Relaxed crystal structures

Li2ZnSn (Fm-3m), relaxed in r2SCAN:
{"group": "Fm-3m", "cell": {"a": 6.444}, "sites": [["Li", "8c", 0.25, 0.25, 0.25], ["Zn", "4a", 0, 0, 0], ["Sn", "4b", 0.5, 0.5, 0.5]]}

Ni2TiSn (Fm-3m), relaxed in r2SCAN:
{"group": "Fm-3m", "cell": {"a": 6.067}, "sites": [["Ni", "8c", 0.25, 0.25, 0.25], ["Ti", "4a", 0, 0, 0], ["Sn", "4b", 0.5, 0.5, 0.5]]}

ScNi2Sn (Fm-3m), relaxed in r2SCAN:
{"group": "Fm-3m", "cell": {"a": 6.21}, "sites": [["Ni", "8c", 0.25, 0.25, 0.25], ["Sc", "4a", 0, 0, 0], ["Sn", "4b", 0.5, 0.5, 0.5]]}

Ni2ZrSn (Fm-3m), relaxed in r2SCAN:
{"group": "Fm-3m", "cell": {"a": 6.264}, "sites": [["Ni", "8c", 0.25, 0.25, 0.25], ["Zr", "4a", 0, 0, 0], ["Sn", "4b", 0.5, 0.5, 0.5]]}

Ni2TiSn (P63/mmc), relaxed in r2SCAN:
{"group": "P6_3/mmc", "cell": {"a": 4.185, "c": 7.67}, "sites": [["Ni", "4f", "1/3", "2/3", 0.5895], ["Ti", "2c", "1/3", "2/3", 0.25], ["Sn", "2a", 0, 0, 0]]}

YNi2Sn (P63/mmc), relaxed in r2SCAN:
{"group": "P6_3/mmc", "cell": {"a": 4.314, "c": 8.734}, "sites": [["Ni", "4f", "1/3", "2/3", 0.578], ["Y", "2c", "1/3", "2/3", 0.25], ["Sn", "2a", 0, 0, 0]]}

Ti2SnB (R-3m), relaxed in r2SCAN:
{"group": "R-3m", "cell": {"a": 3.096, "c": 43.832}, "sites": [["Ti", "6c", 0, 0, 0.0349], ["Ti", "6c", 0, 0, 0.142], ["Sn", "6c", 0, 0, 0.2454], ["B", "6c", 0, 0, 0.3336]]}

Ti2SnB (Cmcm), relaxed in r2SCAN:
{"group": "Cmcm", "cell": {"a": 3.573, "b": 20.894, "c": 3.129}, "sites": [["Ti", "4c", 0, 0.444, 0.25], ["Ti", "4c", 0, 0.285, 0.25], ["Sn", "4c", 0, 0.14, 0.25], ["B", "4c", 0, 0.0183, 0.25]]}

Nb2SnB (P63/mmc), relaxed in r2SCAN:
{"group": "P6_3/mmc", "cell": {"a": 3.286, "c": 14.035}, "sites": [["Nb", "4f", "1/3", "2/3", 0.0873], ["B", "2a", 0, 0, 0], ["Sn", "2d", "1/3", "2/3", 0.75]]}

Ti2SnB (R3m), relaxed in r2SCAN:
{"group": "R3m", "cell": {"a": 3.085, "c": 44.307}, "sites": [["Ti", "3a", 0, 0, 0.9651], ["Ti", "3a", 0, 0, 0.0353], ["Ti", "3a", 0, 0, 0.1401], ["Ti", "3a", 0, 0, 0.2458], ["Sn", "3a", 0, 0, 0.4214], ["Sn", "3a", 0, 0, 0.8589], ["B", "3a", 0, 0, 0.3339], ["B", "3a", 0, 0, 0.6672]]}

ScNi2Sn (P63/mmc), relaxed in r2SCAN:
{"group": "P6_3/mmc", "cell": {"a": 4.235, "c": 8.124}, "sites": [["Ni", "4f", "1/3", "2/3", 0.5889], ["Sc", "2c", "1/3", "2/3", 0.25], ["Sn", "2a", 0, 0, 0]]}

ZrSnB2 (P3m1), relaxed in r2SCAN:
{"group": "P3m1", "cell": {"a": 3.187, "c": 26.429}, "sites": [["Zr", "1a", 0, 0, 0], ["Zr", "1a", 0, 0, 0.1313], ["Zr", "1a", 0, 0, 0.2658], ["Zr", "1a", 0, 0, 0.3992], ["B", "1b", "1/3", "2/3", 0.0645], ["B", "1c", "2/3", "1/3", 0.0642], ["B", "1b", "1/3", "2/3", 0.1985], ["B", "1c", "2/3", "1/3", 0.1985], ["B", "1b", "1/3", "2/3", 0.3324], ["B", "1c", "2/3", "1/3", 0.3324], ["B", "1b", "1/3", "2/3", 0.4646], ["B", "1c", "2/3", "1/3", 0.4638], ["Sn", "1b", "1/3", "2/3", 0.5546], ["Sn", "1b", "1/3", "2/3", 0.6747], ["Sn", "1b", "1/3", "2/3", 0.7919], ["Sn", "1b", "1/3", "2/3", 0.9055]]}

ScSnB2 (P3m1), relaxed in r2SCAN:
{"group": "P3m1", "cell": {"a": 3.169, "c": 26.287}, "sites": [["Sc", "1a", 0, 0, 0], ["Sc", "1a", 0, 0, 0.1317], ["Sc", "1a", 0, 0, 0.2652], ["Sc", "1a", 0, 0, 0.3995], ["B", "1b", "1/3", "2/3", 0.0641], ["B", "1c", "2/3", "1/3", 0.0636], ["B", "1b", "1/3", "2/3", 0.1983], ["B", "1c", "2/3", "1/3", 0.1983], ["B", "1b", "1/3", "2/3", 0.3318], ["B", "1c", "2/3", "1/3", 0.3321], ["B", "1b", "1/3", "2/3", 0.4627], ["B", "1c", "2/3", "1/3", 0.4627], ["Sn", "1b", "1/3", "2/3", 0.5519], ["Sn", "1b", "1/3", "2/3", 0.6736], ["Sn", "1b", "1/3", "2/3", 0.79], ["Sn", "1b", "1/3", "2/3", 0.9045]]}

Ti2SnB (R-3m), relaxed in BEEF-vdW:
{"group": "R-3m", "cell": {"a": 3.112, "c": 43.993}, "sites": [["Ti", "6c", 0, 0, 0.0348], ["Ti", "6c", 0, 0, 0.1423], ["Sn", "6c", 0, 0, 0.4213], ["B", "6c", 0, 0, 0.3331]]}

ScNi2Sn (Fm-3m), relaxed in BEEF-vdW:
{"group": "Fm-3m", "cell": {"a": 6.291}, "sites": [["Ni", "8c", 0.25, 0.25, 0.25], ["Sc", "4a", 0, 0, 0], ["Sn", "4b", 0.5, 0.5, 0.5]]}

Ti2SnB (R-3m), relaxed in r2SCAN:
{"group": "R-3m", "cell": {"a": 3.094, "c": 87.775}, "sites": [["Ti", "3a", 0, 0, 0], ["Ti", "6c", 0, 0, 0.0356], ["Ti", "6c", 0, 0, 0.089], ["Ti", "6c", 0, 0, 0.4467], ["Ti", "3b", 0, 0, 0.5], ["Sn", "6c", 0, 0, 0.2713], ["Sn", "6c", 0, 0, 0.1929], ["B", "6c", 0, 0, 0.3151], ["B", "6c", 0, 0, 0.3517]]}

Ti2SnB (P-6m2), relaxed in r2SCAN:
{"group": "P-6m2", "cell": {"a": 3.246, "c": 7.207}, "sites": [["Ti", "2g", 0, 0, 0.1777], ["B", "1c", "1/3", "2/3", 0], ["Sn", "1f", "2/3", "1/3", 0.5]]}
